Relaxed point defects in ScSbS3 (Pnma)

Each is one defect in a periodic cell, named by the atoms that it adds and removes. Nearby atoms may have rearranged, and its site needn't be the most stable one. Unless it was free, the lattice is the bulk crystal's, which may come from another functional.

One S vacancy (S35Sb12Sc12, charge +2), loosely relaxed in r2SCAN+rVV10:
59
Lattice="9.3797 -3.7492 0 0 -11.2477 0 0 0 -13.0623" pbc="T T T"
S 6.214 -10.283 -12.802
S 6.219 -6.601 -12.796
S 6.238 -2.806 -12.786
Sc 1.479 -6.55 -12.589
Sc 1.488 -2.829 -12.586
Sc 1.572 -10.307 -12.453
S 0.068 -8.451 -11.577
S 0.078 -4.689 -11.579
S 0.073 -0.922 -11.574
Sb 4.329 -12.204 -10.982
Sb 4.322 -8.412 -10.99
Sb 4.304 -4.694 -10.98
S 2.752 -6.563 -10.283
S 2.766 -2.813 -10.279
S 2.805 -10.303 -10.214
S 7.336 -14.056 -9.424
S 7.471 -10.304 -9.358
S 7.503 -6.56 -9.369
Sb 8.967 -4.63 -8.775
Sb 8.934 -12.226 -8.733
Sb 9.062 -8.444 -8.621
S 4.719 -12.201 -8.018
S 4.774 -8.405 -8.024
S 4.752 -4.694 -8.046
Sc 6.225 -6.503 -7.066
Sc 6.2 -2.833 -7.063
Sc 6.146 -10.337 -7.049
S 1.562 -6.606 -6.812
S 1.56 -2.772 -6.805
S 7.872 -12.201 -6.379
S 7.915 -4.652 -6.389
S 7.9 -8.443 -6.349
Sc 3.208 -4.689 -6.059
Sc 3.361 -12.353 -5.955
Sc 3.383 -8.269 -5.984
S 4.537 -10.309 -5.098
S 4.705 -6.498 -5.021
S 4.688 -2.879 -5.013
Sb 0.294 -6.563 -4.621
Sb 0.296 -2.82 -4.613
Sb 0.12 -10.304 -3.887
S 1.823 -8.488 -3.869
S 1.815 -0.888 -3.852
S 1.828 -4.693 -3.825
S 6.59 -12.194 -2.754
S 6.586 -8.446 -2.782
S 6.593 -4.683 -2.724
Sb 5.06 -10.304 -1.99
Sb 5.063 -6.573 -1.983
Sb 5.048 -2.817 -1.942
S 9.328 -10.335 -1.518
S 9.326 -6.536 -1.506
S 9.349 -14.062 -1.425
Sc 7.868 -12.107 -0.476
Sc 7.952 -8.441 -0.538
Sc 7.863 -4.765 -0.461
S 3.19 -12.179 -0.203
S 3.182 -8.445 -0.222
S 3.193 -4.688 -0.231

One S vacancy (S35Sb12Sc12, charge -2), relaxed in r2SCAN+rVV10:
59
Lattice="9.3797 -3.7492 0 0 -11.2477 0 0 0 -13.0623" pbc="T T T"
S 6.329 -6.536 -12.867
S 6.3 -10.309 -12.832
S 6.338 -2.816 -12.843
Sc 1.497 -6.564 -12.554
Sc 1.495 -2.803 -12.54
Sc 1.632 -10.321 -12.426
S 0.038 -4.692 -11.586
S 0.066 -0.921 -11.564
S 0.093 -8.458 -11.544
Sb 4.017 -8.568 -10.997
Sb 3.899 -11.993 -10.91
Sb 4.237 -4.702 -10.92
S 2.7 -6.559 -10.26
S 2.696 -2.862 -10.249
S 7.442 -14.054 -9.329
S 7.446 -10.314 -9.325
S 7.449 -6.555 -9.338
Sb 8.996 -12.186 -8.605
Sb 8.992 -8.436 -8.636
Sb 8.996 -4.679 -8.601
S 4.716 -12.161 -8.023
S 4.716 -8.455 -8.029
S 4.727 -4.687 -8.039
Sc 6.124 -6.574 -7.053
Sc 6.126 -10.307 -7.026
Sc 6.123 -2.793 -7.049
S 1.506 -6.559 -6.771
S 1.5 -2.806 -6.755
S 1.489 -10.305 -6.721
S 7.831 -12.184 -6.319
S 7.846 -8.434 -6.333
S 7.824 -4.69 -6.329
Sc 3.213 -12.175 -6.046
Sc 3.222 -8.448 -6.047
Sc 3.216 -4.683 -6.041
S 4.616 -6.556 -5.058
S 4.611 -2.812 -5.055
S 4.614 -10.311 -5.032
Sb 0.365 -6.563 -4.491
Sb 0.36 -2.805 -4.465
Sb 0.377 -10.302 -4.362
S 1.933 -8.411 -3.753
S 1.904 -4.689 -3.768
S 1.928 -0.947 -3.747
S 6.652 -12.188 -2.795
S 6.627 -8.45 -2.808
S 6.67 -4.673 -2.823
Sb 5.134 -6.562 -1.972
Sb 5.152 -2.806 -1.962
Sb 5.111 -10.325 -1.945
S 0.109 -10.282 -1.47
S 0.007 -6.558 -1.517
S 0.032 -2.82 -1.527
Sc 7.997 -4.667 -0.57
Sc 7.986 -12.194 -0.519
Sc 7.945 -8.431 -0.546
S 3.183 -12.209 -0.29
S 3.188 -8.399 -0.328
S 3.179 -4.686 -0.212

One S vacancy (S35Sb12Sc12, charge -1, atomic moments summing to 0.5 μB), relaxed in r2SCAN+rVV10:
59
Lattice="9.3797 -3.7492 0 0 -11.2477 0 0 0 -13.0623" pbc="T T T"
S 6.276 -10.306 -12.82
S 6.3 -6.541 -12.84
S 6.31 -2.822 -12.822
Sc 1.546 -10.313 -12.574
Sc 1.506 -6.556 -12.555
Sc 1.503 -2.809 -12.549
S 0.129 -8.472 -11.552
S 0.064 -4.687 -11.573
S 0.119 -0.897 -11.566
Sb 4.078 -12.005 -10.955
Sb 4.085 -8.607 -10.967
Sb 4.273 -4.691 -10.949
S 2.74 -6.565 -10.27
S 2.744 -2.809 -10.269
S 7.45 -14.056 -9.324
S 7.452 -10.317 -9.323
S 7.451 -6.552 -9.341
Sb 8.991 -12.186 -8.567
Sb 8.991 -8.434 -8.616
Sb 8.987 -4.682 -8.56
S 4.704 -12.156 -8.037
S 4.7 -8.458 -8.034
S 4.716 -4.686 -8.046
Sc 6.115 -6.573 -7.064
Sc 6.112 -2.796 -7.061
Sc 6.122 -10.304 -7.034
S 1.503 -6.559 -6.771
S 1.5 -2.806 -6.761
S 1.501 -10.307 -6.745
S 7.819 -12.187 -6.307
S 7.834 -8.432 -6.329
S 7.806 -4.689 -6.313
Sc 3.216 -12.181 -6.033
Sc 3.219 -8.441 -6.031
Sc 3.215 -4.684 -6.033
S 4.62 -6.556 -5.055
S 4.617 -2.812 -5.051
S 4.617 -10.311 -5.028
Sb 0.357 -6.559 -4.5
Sb 0.355 -2.809 -4.484
Sb 0.369 -10.306 -4.428
S 1.909 -8.421 -3.754
S 1.896 -4.688 -3.764
S 1.909 -0.943 -3.751
S 6.648 -12.192 -2.772
S 6.626 -8.44 -2.79
S 6.656 -4.678 -2.801
Sb 5.11 -10.318 -1.974
Sb 5.124 -6.554 -1.978
Sb 5.133 -2.812 -1.961
S 0.043 -10.29 -1.503
S 9.367 -10.31 -1.499
S 0.007 -2.816 -1.509
Sc 7.961 -12.181 -0.492
Sc 7.948 -8.43 -0.524
Sc 7.969 -4.689 -0.529
S 3.189 -12.192 -0.281
S 3.196 -8.425 -0.289
S 3.189 -4.682 -0.223

One Sc vacancy (S36Sb12Sc11, charge -3), relaxed in r2SCAN+rVV10:
59
Lattice="9.3797 -3.7492 0 0 -11.2477 0 0 0 -13.0623" pbc="T T T"
S 6.233 -10.316 -12.779
S 6.321 -6.508 -12.787
S 6.348 -2.858 -12.771
Sc 1.474 -6.623 -12.519
Sc 1.492 -2.758 -12.505
S 0.027 -8.407 -11.515
S 0.08 -4.692 -11.541
S 0.06 -0.975 -11.519
Sb 4.325 -12.13 -11.107
Sb 4.322 -8.487 -11.115
Sb 4.306 -4.696 -10.952
S 2.808 -10.31 -10.432
S 2.79 -6.591 -10.257
S 2.806 -2.786 -10.253
S 7.37 -14.061 -9.349
S 7.39 -10.27 -9.308
S 7.393 -6.58 -9.312
Sb 8.995 -12.186 -8.888
Sb 9.002 -4.677 -8.856
Sb 8.968 -8.424 -8.613
S 4.76 -12.195 -8.006
S 4.779 -8.435 -8.003
S 4.737 -4.667 -8.005
Sc 6.136 -10.343 -6.982
Sc 6.127 -6.535 -6.978
Sc 6.176 -2.79 -6.95
S 1.527 -10.304 -6.758
S 1.518 -6.543 -6.826
S 1.512 -2.812 -6.81
S 7.857 -12.167 -6.356
S 7.85 -4.701 -6.37
S 7.86 -8.434 -6.289
Sc 3.184 -12.131 -6.065
Sc 3.192 -8.486 -6.075
Sc 3.224 -4.677 -6
S 4.605 -10.306 -5.006
S 4.58 -6.569 -5.022
S 4.583 -2.794 -5.016
Sb 0.317 -6.58 -4.626
Sb 0.308 -2.779 -4.602
Sb 0.29 -10.294 -4.24
S 1.89 -8.392 -3.781
S 1.816 -4.684 -3.806
S 1.881 -0.957 -3.774
S 6.512 -12.167 -2.684
S 6.522 -8.454 -2.691
S 6.652 -4.707 -2.725
Sb 4.941 -10.316 -1.873
Sb 5.04 -6.556 -1.873
Sb 5.062 -2.83 -1.864
S 0.018 -10.269 -1.58
S 9.348 -10.304 -1.47
S 0.028 -2.839 -1.482
Sc 8.006 -12.228 -0.52
Sc 7.956 -8.41 -0.5
Sc 8.062 -4.642 -0.548
S 3.304 -12.316 -0.314
S 3.278 -8.324 -0.314
S 3.168 -4.698 -0.159

One Sc vacancy (S36Sb12Sc11, charge -2, atomic moments summing to 0.7 μB), relaxed in r2SCAN+rVV10:
59
Lattice="9.3797 -3.7492 0 0 -11.2477 0 0 0 -13.0623" pbc="T T T"
S 6.22 -10.303 -12.78
S 6.334 -6.533 -12.726
S 6.307 -2.847 -12.722
Sc 1.469 -6.614 -12.534
Sc 1.5 -2.776 -12.521
S 0.041 -8.406 -11.549
S 0.084 -4.697 -11.544
S 0.09 -0.99 -11.506
Sb 4.313 -12.107 -11.109
Sb 4.316 -8.472 -11.084
Sb 4.317 -4.688 -10.939
S 2.758 -10.285 -10.491
S 2.782 -6.584 -10.266
S 2.81 -2.78 -10.265
S 7.393 -14.061 -9.356
S 7.418 -10.283 -9.315
S 7.41 -6.58 -9.302
Sb 9.002 -12.191 -8.837
Sb 9.007 -4.682 -8.821
Sb 8.987 -8.431 -8.597
S 4.759 -12.181 -8.02
S 4.777 -8.436 -8.009
S 4.74 -4.68 -8.012
Sc 6.142 -10.333 -6.995
Sc 6.135 -6.544 -6.979
Sc 6.16 -2.796 -6.983
S 1.564 -10.306 -6.816
S 1.525 -6.55 -6.805
S 1.515 -2.816 -6.795
S 7.872 -12.184 -6.368
S 7.856 -4.682 -6.355
S 7.861 -8.436 -6.289
Sc 3.224 -12.174 -6.05
Sc 3.232 -8.45 -6.048
Sc 3.227 -4.68 -5.999
S 4.619 -10.312 -5.01
S 4.603 -6.558 -5.004
S 4.609 -2.81 -5.021
Sb 0.33 -6.571 -4.588
Sb 0.323 -2.798 -4.569
Sb 0.326 -10.298 -4.523
S 1.876 -8.428 -3.794
S 1.843 -4.69 -3.784
S 1.865 -0.933 -3.799
S 6.484 -12.181 -2.671
S 6.517 -8.437 -2.683
S 6.653 -4.673 -2.661
Sb 4.949 -10.312 -1.893
Sb 5.065 -6.56 -1.793
Sb 5.016 -2.817 -1.807
S 9.191 -14.051 -1.691
S 9.336 -10.318 -1.483
S 0.006 -2.83 -1.479
Sc 7.957 -12.203 -0.484
Sc 7.964 -8.425 -0.498
Sc 8.035 -4.665 -0.463
S 3.288 -12.305 -0.328
S 3.303 -8.287 -0.337
S 3.185 -4.702 -0.172

One Sb vacancy (S36Sb11Sc12, charge -3), relaxed in r2SCAN+rVV10:
59
Lattice="9.3797 -3.7492 0 0 -11.2477 0 0 0 -13.0623" pbc="T T T"
S 6.139 -10.321 -12.871
S 6.133 -6.546 -12.895
S 6.111 -2.818 -12.904
Sc 1.371 -10.304 -12.633
Sc 1.398 -6.58 -12.589
Sc 1.397 -2.798 -12.594
S 0.011 -8.432 -11.602
S 0.01 -4.688 -11.606
S 0.015 -0.945 -11.608
Sb 4.288 -12.188 -11.081
Sb 4.289 -4.689 -11.1
Sb 4.287 -8.438 -11.001
S 2.74 -10.322 -10.344
S 2.738 -6.548 -10.31
S 2.747 -2.817 -10.331
S 7.531 -10.334 -9.282
S 7.544 -6.537 -9.287
S 7.695 -14.06 -9.208
Sb 8.968 -8.439 -8.51
Sb 9.169 -12.2 -8.28
Sb 9.188 -4.67 -8.286
S 4.767 -4.667 -8.054
S 4.765 -12.215 -8.04
S 4.739 -8.429 -8.05
Sc 6.164 -10.315 -7.089
Sc 6.203 -6.564 -7.089
Sc 6.219 -2.804 -7.071
S 1.569 -10.312 -6.967
S 1.587 -6.553 -6.727
S 1.596 -2.814 -6.734
S 7.825 -8.443 -6.285
S 7.84 -12.182 -6.2
S 7.855 -4.692 -6.215
Sc 3.152 -12.123 -6.003
Sc 3.142 -8.486 -5.988
Sc 3.28 -4.694 -6.026
S 4.667 -10.306 -5.051
S 4.701 -6.573 -5.076
S 4.705 -2.802 -5.064
Sb 0.592 -6.676 -4.306
Sb 0.599 -2.684 -4.32
S 2.099 -8.395 -3.671
S 2.065 -4.681 -3.698
S 2.123 -0.983 -3.675
S 6.543 -12.166 -2.802
S 6.542 -8.448 -2.794
S 6.561 -4.695 -2.825
Sb 4.961 -2.804 -2.273
Sb 4.97 -6.561 -2.194
Sb 4.965 -10.312 -2.122
S 9.243 -14.06 -1.543
S 9.234 -10.304 -1.506
S 9.242 -6.572 -1.514
Sc 7.861 -12.245 -0.509
Sc 7.827 -8.429 -0.496
Sc 7.857 -4.647 -0.521
S 3.114 -12.188 -0.271
S 3.097 -4.694 -0.27
S 3.126 -8.431 -0.23

One Sb vacancy (S36Sb11Sc12, charge -2, atomic moments summing to 0.7 μB), relaxed in r2SCAN+rVV10:
59
Lattice="9.3797 -3.7492 0 0 -11.2477 0 0 0 -13.0623" pbc="T T T"
S 6.151 -10.319 -12.866
S 6.144 -6.552 -12.883
S 6.116 -2.815 -12.893
Sc 1.363 -10.306 -12.621
Sc 1.396 -6.576 -12.586
Sc 1.397 -2.802 -12.591
S 0.007 -8.426 -11.597
S 0.006 -4.687 -11.605
S 0.012 -0.953 -11.598
Sb 4.276 -12.184 -11.095
Sb 4.289 -4.688 -11.11
Sb 4.275 -8.437 -11.04
S 2.732 -10.316 -10.334
S 2.741 -6.549 -10.314
S 2.749 -2.816 -10.332
S 7.569 -10.338 -9.256
S 7.563 -6.537 -9.27
S 7.676 -14.054 -9.211
Sb 9.004 -8.434 -8.476
Sb 9.149 -12.193 -8.284
Sb 9.15 -4.672 -8.301
S 4.763 -8.436 -8.058
S 4.785 -4.666 -8.066
S 4.78 -12.196 -8.045
Sc 6.175 -10.313 -7.065
Sc 6.197 -6.557 -7.072
Sc 6.208 -2.801 -7.065
S 1.549 -10.325 -6.901
S 1.578 -6.567 -6.755
S 1.593 -2.804 -6.757
S 7.833 -8.431 -6.268
S 7.852 -12.186 -6.19
S 7.86 -4.681 -6.209
Sc 3.276 -4.698 -6.053
Sc 3.195 -12.158 -5.998
Sc 3.178 -8.457 -5.979
S 4.664 -10.305 -5.052
S 4.693 -6.555 -5.072
S 4.699 -2.825 -5.061
Sb 0.55 -6.676 -4.332
Sb 0.575 -2.693 -4.34
S 2.056 -8.415 -3.719
S 2.045 -4.687 -3.736
S 2.088 -0.962 -3.721
S 6.539 -12.169 -2.802
S 6.536 -8.447 -2.794
S 6.557 -4.704 -2.814
Sb 4.982 -2.813 -2.223
Sb 4.971 -10.314 -2.094
Sb 4.973 -6.566 -2.145
S 9.251 -14.06 -1.541
S 9.246 -10.307 -1.52
S 9.252 -6.563 -1.527
Sc 7.871 -12.242 -0.518
Sc 7.843 -8.432 -0.512
Sc 7.867 -4.642 -0.523
S 3.106 -12.185 -0.278
S 3.098 -4.694 -0.276
S 3.116 -8.435 -0.248

One interstitial S atom (S37Sb12Sc12, charge -2), loosely relaxed in r2SCAN+rVV10:
61
Lattice="9.3797 -3.7492 0 0 -11.2477 0 0 0 -13.0623" pbc="T T T"
S 6.173 -10.283 -12.802
S 6.153 -2.851 -12.808
Sc 1.34 -10.299 -12.595
Sc 1.377 -6.539 -12.638
Sc 1.319 -2.828 -12.578
S 9.277 -8.462 -11.708
S 9.236 -4.661 -11.701
S 9.284 -12.169 -11.618
Sb 3.925 -12.176 -10.834
Sb 4.192 -8.351 -10.793
Sb 4.13 -4.672 -10.758
S 2.397 -10.335 -10.206
S 2.47 -6.556 -10.217
S 5.867 -6.408 -10.246
S 2.277 -2.64 -10.167
S 7.588 -14.144 -9.308
S 7.648 -10.242 -9.275
S 8.269 -6.664 -9.212
Sb 9.064 -12.216 -8.75
Sb 0.013 -0.867 -8.415
Sb 0.071 -4.833 -8.26
S 4.757 -8.582 -8.088
S 4.84 -12.18 -8.04
S 4.656 -4.488 -8.046
Sc 6.205 -6.509 -7.645
Sc 6.313 -10.346 -7.055
Sc 6.286 -2.788 -7.049
S 1.678 -10.298 -6.697
S 1.63 -2.818 -6.703
S 1.696 -6.607 -6.632
S 7.907 -4.732 -6.363
S 7.982 -12.207 -6.346
S 7.949 -8.433 -6.28
Sc 3.363 -12.176 -6.004
Sc 3.398 -8.441 -5.995
Sc 3.372 -4.709 -5.943
S 4.916 -6.56 -5.285
S 4.774 -10.328 -5.062
S 4.75 -2.8 -5.047
Sb 0.479 -10.311 -4.456
Sb 0.456 -6.596 -4.384
Sb 0.405 -2.807 -4.442
S 2.039 -8.46 -3.696
S 1.966 -4.686 -3.696
S 2 -0.95 -3.724
S 6.51 -8.538 -2.89
S 6.499 -4.612 -2.89
S 6.378 -12.194 -2.718
Sb 5.025 -6.575 -2.317
Sb 4.92 -10.285 -1.879
Sb 4.915 -2.86 -1.9
S 9.22 -14.027 -1.593
S 9.226 -10.365 -1.593
S 9.267 -6.556 -1.621
Sc 7.823 -8.424 -0.632
Sc 7.81 -4.705 -0.623
Sc 7.776 -12.206 -0.548
S 3.033 -12.185 -0.214
S 3.039 -8.421 -0.189
S 3.046 -4.685 -0.187
S 6.106 -6.578 -0.104

One interstitial S atom (S37Sb12Sc12, charge -1, atomic moments summing to 0.6 μB), loosely relaxed in r2SCAN+rVV10:
61
Lattice="9.3797 -3.7492 0 0 -11.2477 0 0 0 -13.0623" pbc="T T T"
S 6.071 -6.578 -13.042
S 6.16 -10.296 -12.805
S 6.14 -2.835 -12.812
Sc 1.369 -10.3 -12.601
Sc 1.393 -6.553 -12.628
Sc 1.338 -2.824 -12.602
S 9.332 -8.467 -11.669
S 9.331 -12.176 -11.607
S 9.31 -4.664 -11.642
Sb 4.088 -12.168 -10.939
Sb 4.252 -8.385 -10.908
Sb 4.139 -4.621 -10.911
S 2.568 -10.31 -10.257
S 2.603 -6.552 -10.265
S 2.46 -2.697 -10.241
S 6.124 -6.291 -10.065
S 7.547 -14.141 -9.322
S 7.611 -10.278 -9.286
S 8.144 -6.69 -9.255
Sb 9.034 -12.233 -8.696
Sb 9.313 -4.581 -8.457
Sb 0.022 -4.928 -8.284
S 4.748 -8.55 -8.095
S 4.802 -12.18 -8.045
S 4.607 -4.502 -8.045
Sc 6.183 -6.498 -7.515
Sc 6.259 -10.338 -7.056
Sc 6.214 -2.798 -7.056
S 1.624 -10.31 -6.707
S 1.593 -2.815 -6.717
S 1.63 -6.599 -6.649
S 7.897 -4.716 -6.377
S 7.93 -12.216 -6.345
S 7.935 -8.446 -6.291
Sc 3.319 -12.183 -6.004
Sc 3.363 -8.44 -6.017
Sc 3.329 -4.709 -5.949
S 4.843 -6.561 -5.228
S 4.731 -10.321 -5.054
S 4.715 -2.805 -5.026
Sb 0.371 -2.81 -4.481
Sb 0.44 -10.31 -4.45
Sb 0.404 -6.59 -4.38
S 2 -8.455 -3.715
S 1.918 -4.683 -3.701
S 1.957 -0.955 -3.729
S 6.514 -8.498 -2.839
S 6.52 -4.647 -2.833
S 6.456 -12.19 -2.741
Sb 4.997 -6.569 -2.222
Sb 4.954 -2.835 -1.977
Sb 4.95 -10.305 -1.939
S 9.222 -14.05 -1.557
S 9.227 -10.348 -1.566
S 9.234 -6.551 -1.577
Sc 7.825 -8.424 -0.576
Sc 7.8 -12.207 -0.528
Sc 7.81 -4.704 -0.548
S 3.067 -12.18 -0.235
S 3.075 -8.435 -0.222
S 3.052 -4.673 -0.246

One interstitial Sc atom (S36Sb12Sc13, charge +3), loosely relaxed in r2SCAN+rVV10:
61
Lattice="9.3797 -3.7492 0 0 -11.2477 0 0 0 -13.0623" pbc="T T T"
S 6.233 -6.531 -12.895
S 6.21 -2.815 -12.891
S 6.202 -10.314 -12.842
Sc 1.498 -10.31 -12.604
Sc 1.478 -6.572 -12.642
Sc 1.503 -2.782 -12.622
S 0.095 -8.411 -11.61
S 0.094 -4.668 -11.649
S 0.084 -0.961 -11.632
Sb 4.563 -4.686 -11.473
Sb 4.423 -12.109 -11.071
Sb 4.409 -8.492 -11.075
S 2.889 -6.472 -10.435
S 2.902 -2.87 -10.438
S 2.835 -10.306 -10.328
S 7.314 -10.362 -9.402
S 7.319 -6.513 -9.391
S 7.477 -14.076 -9.341
Sb 8.67 -8.443 -8.669
Sc 2.329 -4.65 -8.655
Sb 8.975 -12.174 -8.612
Sb 8.986 -4.706 -8.563
S 4.722 -12.231 -8.084
S 4.688 -8.429 -8.076
S 4.68 -4.679 -7.967
Sc 6.055 -10.325 -7.057
Sc 6.127 -6.624 -7.032
Sc 6.201 -2.759 -7.044
S 1.44 -10.325 -6.857
S 1.633 -2.951 -6.858
S 1.613 -6.442 -6.826
S 7.775 -8.473 -6.361
S 7.851 -12.145 -6.33
S 7.812 -4.719 -6.332
Sc 3.166 -12.208 -6.121
Sc 3.165 -8.447 -6.099
Sc 3.327 -4.663 -5.734
S 4.525 -10.33 -5.073
S 4.648 -6.648 -5.005
S 4.693 -2.717 -5.019
Sb 0.266 -10.315 -4.598
Sb 0.341 -6.528 -4.362
Sb 0.319 -2.835 -4.151
S 1.84 -8.442 -3.837
S 1.867 -0.928 -3.82
S 1.933 -4.7 -3.602
S 6.638 -12.15 -2.805
S 6.62 -8.462 -2.81
S 6.631 -4.682 -2.848
Sb 5.082 -2.787 -2.181
Sb 5.047 -10.316 -2.089
Sb 5.077 -6.565 -2.15
S 9.295 -10.309 -1.585
S 9.313 -6.559 -1.581
S 9.347 -14.038 -1.548
Sc 7.933 -4.62 -0.555
Sc 7.932 -12.212 -0.524
Sc 7.879 -8.462 -0.529
S 3.173 -4.681 -0.433
S 3.218 -12.183 -0.254
S 3.21 -8.42 -0.252

One interstitial Sc atom (S36Sb12Sc13, charge +2, atomic moments summing to 0.7 μB), loosely relaxed in r2SCAN+rVV10:
61
Lattice="9.3797 -3.7492 0 0 -11.2477 0 0 0 -13.0623" pbc="T T T"
S 6.216 -10.309 -12.862
S 6.224 -6.532 -12.911
S 6.199 -2.814 -12.903
Sc 1.464 -6.574 -12.653
Sc 1.489 -10.311 -12.604
Sc 1.485 -2.783 -12.638
S 0.069 -4.673 -11.673
S 0.081 -8.414 -11.616
S 0.072 -0.96 -11.636
Sb 4.524 -4.675 -11.465
Sb 4.387 -12.115 -11.018
Sb 4.365 -8.487 -11.028
S 2.845 -6.453 -10.433
S 2.849 -2.901 -10.435
S 2.786 -10.307 -10.304
S 7.331 -10.361 -9.413
S 7.335 -6.509 -9.385
S 7.498 -14.067 -9.326
Sb 8.712 -8.444 -8.702
Sb 8.996 -12.164 -8.613
Sb 9.007 -4.709 -8.555
Sc 2.37 -4.649 -8.582
S 4.72 -12.239 -8.078
S 4.684 -8.42 -8.075
S 4.748 -4.674 -7.968
Sc 6.064 -10.321 -7.071
Sc 6.142 -6.616 -7.031
Sc 6.207 -2.773 -7.03
S 1.451 -10.32 -6.848
S 1.597 -6.477 -6.783
S 1.605 -2.909 -6.827
S 7.793 -8.478 -6.385
S 7.857 -12.141 -6.339
S 7.838 -4.719 -6.323
Sc 3.174 -12.205 -6.102
Sc 3.175 -8.442 -6.077
Sc 3.327 -4.684 -5.79
S 4.552 -10.327 -5.079
S 4.667 -6.653 -5
S 4.689 -2.718 -5.007
Sb 0.282 -10.315 -4.587
Sb 0.349 -6.535 -4.367
Sb 0.333 -2.842 -4.188
S 1.855 -8.449 -3.817
S 1.876 -0.926 -3.811
S 1.939 -4.701 -3.621
S 6.639 -4.68 -2.859
S 6.646 -12.15 -2.818
S 6.631 -8.461 -2.835
Sb 5.079 -6.568 -2.183
Sb 5.076 -2.785 -2.221
Sb 5.06 -10.315 -2.078
S 9.293 -10.314 -1.59
S 9.307 -6.552 -1.592
S 9.34 -14.041 -1.547
Sc 7.918 -4.623 -0.555
Sc 7.919 -12.208 -0.529
Sc 7.871 -8.456 -0.548
S 3.155 -4.682 -0.44
S 3.21 -12.181 -0.233
S 3.198 -8.423 -0.24

One interstitial Sb atom (S36Sb13Sc12, charge +5), loosely relaxed in r2SCAN+rVV10:
61
Lattice="9.3797 -3.7492 0 0 -11.2477 0 0 0 -13.0623" pbc="T T T"
S 6.231 -10.274 -12.897
S 6.218 -2.842 -12.898
Sc 1.673 -2.815 -12.791
Sc 1.613 -10.151 -12.725
Sc 1.597 -6.691 -12.708
S 6.26 -6.56 -12.709
S 0.108 -8.438 -11.651
S 9.376 -8.428 -11.619
S 9.373 -4.686 -11.613
Sb 8.039 -6.553 -11.232
Sb 4.303 -12.174 -10.897
Sb 4.219 -4.65 -10.87
Sb 4.19 -8.436 -10.785
S 2.634 -10.348 -10.297
S 2.611 -6.521 -10.277
S 2.653 -2.772 -10.324
S 7.572 -14.123 -9.265
S 7.597 -10.264 -9.264
S 7.668 -6.584 -8.949
Sb 9 -12.203 -8.564
Sb 9.311 -8.674 -8.17
Sb 9.273 -4.493 -8.177
S 4.741 -12.184 -8.08
S 4.752 -8.397 -8.032
S 4.741 -4.723 -8.016
Sc 6.196 -10.347 -7.069
Sc 6.183 -2.787 -7.069
Sc 6.087 -6.545 -6.945
S 1.455 -10.377 -6.741
S 1.484 -6.532 -6.747
S 1.471 -2.773 -6.733
S 7.862 -12.191 -6.289
S 7.838 -8.432 -6.198
S 7.828 -4.69 -6.182
Sc 3.142 -8.568 -6.109
Sc 3.157 -4.553 -6.056
Sc 3.257 -12.203 -6.022
S 4.612 -10.295 -5.085
S 4.475 -6.582 -5.064
S 4.642 -2.813 -5.056
Sb 0.326 -6.567 -4.406
Sb 0.379 -2.797 -4.351
Sb 0.342 -10.322 -4.344
S 1.932 -8.436 -3.804
S 1.933 -4.7 -3.743
S 1.952 -0.927 -3.723
S 6.544 -8.419 -2.94
S 6.534 -4.701 -2.933
S 6.585 -12.186 -2.827
Sb 4.89 -6.56 -2.635
Sb 5.035 -10.335 -2.096
Sb 5.019 -2.778 -2.09
S 9.346 -14.018 -1.565
S 9.353 -10.355 -1.572
S 9.289 -6.557 -1.528
Sc 7.884 -8.563 -0.785
Sc 7.871 -4.56 -0.775
Sc 7.855 -12.178 -0.505
S 3.198 -12.135 -0.231
S 3.289 -8.408 -0.229
S 3.209 -4.735 -0.21

One interstitial Sb atom (S36Sb13Sc12, charge +3), loosely relaxed in r2SCAN+rVV10:
61
Lattice="9.3797 -3.7492 0 0 -11.2477 0 0 0 -13.0623" pbc="T T T"
S 6.268 -10.311 -12.864
S 6.283 -6.533 -12.877
S 6.248 -2.809 -12.878
Sc 1.538 -10.31 -12.588
Sc 1.564 -6.576 -12.597
Sc 1.574 -2.774 -12.59
S 0.138 -8.4 -11.593
S 0.164 -4.67 -11.621
S 0.126 -0.964 -11.604
Sb 4.642 -4.683 -11.464
Sb 4.503 -12.087 -11.081
Sb 4.48 -8.502 -11.116
S 3.012 -6.531 -10.46
S 3.02 -2.817 -10.455
S 2.892 -10.301 -10.345
S 7.165 -10.412 -9.404
S 7.199 -6.492 -9.38
S 7.425 -14.074 -9.324
Sb 8.505 -8.473 -8.669
Sb 8.903 -12.162 -8.595
Sb 8.912 -4.724 -8.558
Sb 2.198 -4.635 -8.609
S 4.645 -12.246 -8.049
S 4.615 -8.435 -8.049
S 4.607 -4.672 -7.921
Sc 5.981 -10.325 -7.022
Sc 6.054 -6.652 -6.998
Sc 6.13 -2.736 -7.011
S 1.385 -10.321 -6.856
S 1.55 -6.443 -6.772
S 1.551 -2.917 -6.781
S 7.787 -12.146 -6.315
S 7.674 -8.486 -6.322
S 7.722 -4.722 -6.333
Sc 3.12 -12.198 -6.081
Sc 3.101 -8.436 -6.079
Sc 3.248 -4.682 -5.678
S 4.459 -10.32 -5.03
S 4.589 -6.648 -4.955
S 4.632 -2.731 -4.971
Sb 0.206 -10.317 -4.61
Sb 0.277 -6.532 -4.17
Sb 0.259 -2.841 -4.085
S 1.789 -8.464 -3.812
S 1.799 -0.924 -3.808
S 1.894 -4.69 -3.534
S 6.69 -12.152 -2.803
S 6.68 -8.45 -2.794
S 6.677 -4.681 -2.836
Sb 5.124 -2.78 -2.187
Sb 5.093 -10.312 -2.082
Sb 5.123 -6.567 -2.139
S 9.377 -14.042 -1.523
S 9.349 -10.316 -1.541
S 9.352 -6.551 -1.529
Sc 7.966 -12.229 -0.496
Sc 7.919 -8.452 -0.484
Sc 7.968 -4.61 -0.522
S 3.236 -4.676 -0.418
S 3.273 -12.161 -0.264
S 3.257 -8.437 -0.281
